Relaxed crystal structures

SrTi2N3 (Immm), relaxed in PBEsol:
{"group": "Immm", "cell": {"a": 3.418, "b": 4.157, "c": 10.337}, "sites": [["Sr", "2a", 0, 0, 0], ["Ti", "4i", 0, 0, 0.3116], ["N", "2c", 0.5, 0.5, 0], ["N", "4j", 0.5, 0, 0.2084]]}

ThCN (C2/m), relaxed in r2SCAN:
{"group": "C2/m", "cell": {"a": 7.004, "b": 3.966, "c": 7.352, "beta": 94.68}, "sites": [["Th", "4i", 0.8189, 0, 0.3002], ["N", "4i", 0.8457, 0, 0.6227], ["C", "4i", 0.4646, 0, 0.0755]]}

Sr4Ti4CN7 (P-42m), relaxed in r2SCAN:
{"group": "P-42m", "cell": {"a": 5.51, "c": 7.743}, "sites": [["Sr", "4n", 0.2484, 0.2484, 0.8388], ["Ti", "4n", 0.2528, 0.2528, 0.4119], ["N", "4n", 0.2523, 0.2523, 0.1755], ["C", "1c", 0, 0, 0.5], ["N", "1b", 0.5, 0.5, 0.5], ["N", "2f", 0.5, 0, 0.5]]}

Ti4N5 (I4/m), relaxed in PBEsol:
{"group": "I4/m", "cell": {"a": 6.598, "c": 4.119}, "sites": [["Ti", "8h", 0.3959, 0.2095, 0], ["N", "8h", 0.1071, 0.3121, 0], ["N", "2b", 0, 0, 0.5]]}

Ca2(C2)(CN2) (C2/m), relaxed in PBEsol:
{"group": "C2/m", "cell": {"a": 6.662, "b": 3.694, "c": 8.633, "beta": 98.25}, "sites": [["Ca", "4i", 0.7341, 0, 0.2811], ["C", "2a", 0, 0, 0], ["N", "4i", 0.0366, 0, 0.1444], ["C", "4i", 0.5687, 0, 0.5578]]}

Pr2TiN3 (C2/c), relaxed in r2SCAN:
{"group": "C2/c", "cell": {"a": 5.634, "b": 11.053, "c": 12.058, "beta": 93.03}, "sites": [["Pr", "8f", 0.2295, 0.2019, 0.352], ["Pr", "8f", 0.2284, 0.113, 0.9261], ["Ti", "8f", 0.2194, 0.4983, 0.3327], ["N", "4e", 0, 0.0068, 0.25], ["N", "4e", 0, 0.384, 0.25], ["N", "8f", 0.1767, 0.3314, 0.8724], ["N", "8f", 0.215, 0.0973, 0.5394]]}

Hf5TiC6 (C2/m), relaxed in r2SCAN:
{"group": "C2/m", "cell": {"a": 5.627, "b": 9.749, "c": 5.627, "beta": 109.45}, "sites": [["C", "4i", 0.2461, 0, 0.7529], ["C", "8j", 0.2463, 0.1642, 0.2463], ["Ti", "2a", 0, 0, 0], ["Hf", "2d", 0, 0.5, 0.5], ["Hf", "4g", 0, 0.3333, 0], ["Hf", "4h", 0, 0.166, 0.5]]}

Zr7C2N6 (P4332), relaxed in PBEsol:
{"group": "P4_332", "cell": {"a": 9.127}, "sites": [["Zr", "4a", 0.125, 0.125, 0.125], ["Zr", "12d", 0.125, 0.6285, 0.6215], ["Zr", "12d", 0.125, 0.3728, 0.8772], ["C", "8c", 0.3757, 0.3757, 0.3757], ["N", "24e", 0.1345, 0.3721, 0.1232]]}

Ti5TaC6 (C2/m), relaxed in r2SCAN:
{"group": "C2/m", "cell": {"a": 5.331, "b": 9.233, "c": 5.331, "beta": 109.47}, "sites": [["C", "4i", 0.2512, 0, 0.7494], ["C", "8j", 0.2511, 0.1674, 0.2513], ["Ta", "2a", 0, 0, 0], ["Ti", "2d", 0, 0.5, 0.5], ["Ti", "4g", 0, 0.3336, 0], ["Ti", "4h", 0, 0.1677, 0.5]]}

Hf5TiC6 (P-3m1), relaxed in r2SCAN:
{"group": "P-3m1", "cell": {"a": 3.251, "c": 15.883}, "sites": [["Ti", "1a", 0, 0, 0], ["C", "2d", "1/3", "2/3", 0.0771], ["Hf", "2d", "1/3", "2/3", 0.839], ["C", "2c", 0, 0, 0.246], ["Hf", "2d", "1/3", "2/3", 0.3305], ["C", "2d", "1/3", "2/3", 0.5847], ["Hf", "1b", 0, 0, 0.5]]}

Hf5TiC6 (P4/mmm), relaxed in r2SCAN:
{"group": "P4/mmm", "cell": {"a": 3.254, "c": 13.764}, "sites": [["Ti", "1a", 0, 0, 0], ["C", "1c", 0.5, 0.5, 0], ["C", "2g", 0, 0, 0.1606], ["Hf", "2h", 0.5, 0.5, 0.1615], ["Hf", "2g", 0, 0, 0.3308], ["C", "2h", 0.5, 0.5, 0.3312], ["C", "1b", 0, 0, 0.5], ["Hf", "1d", 0.5, 0.5, 0.5]]}
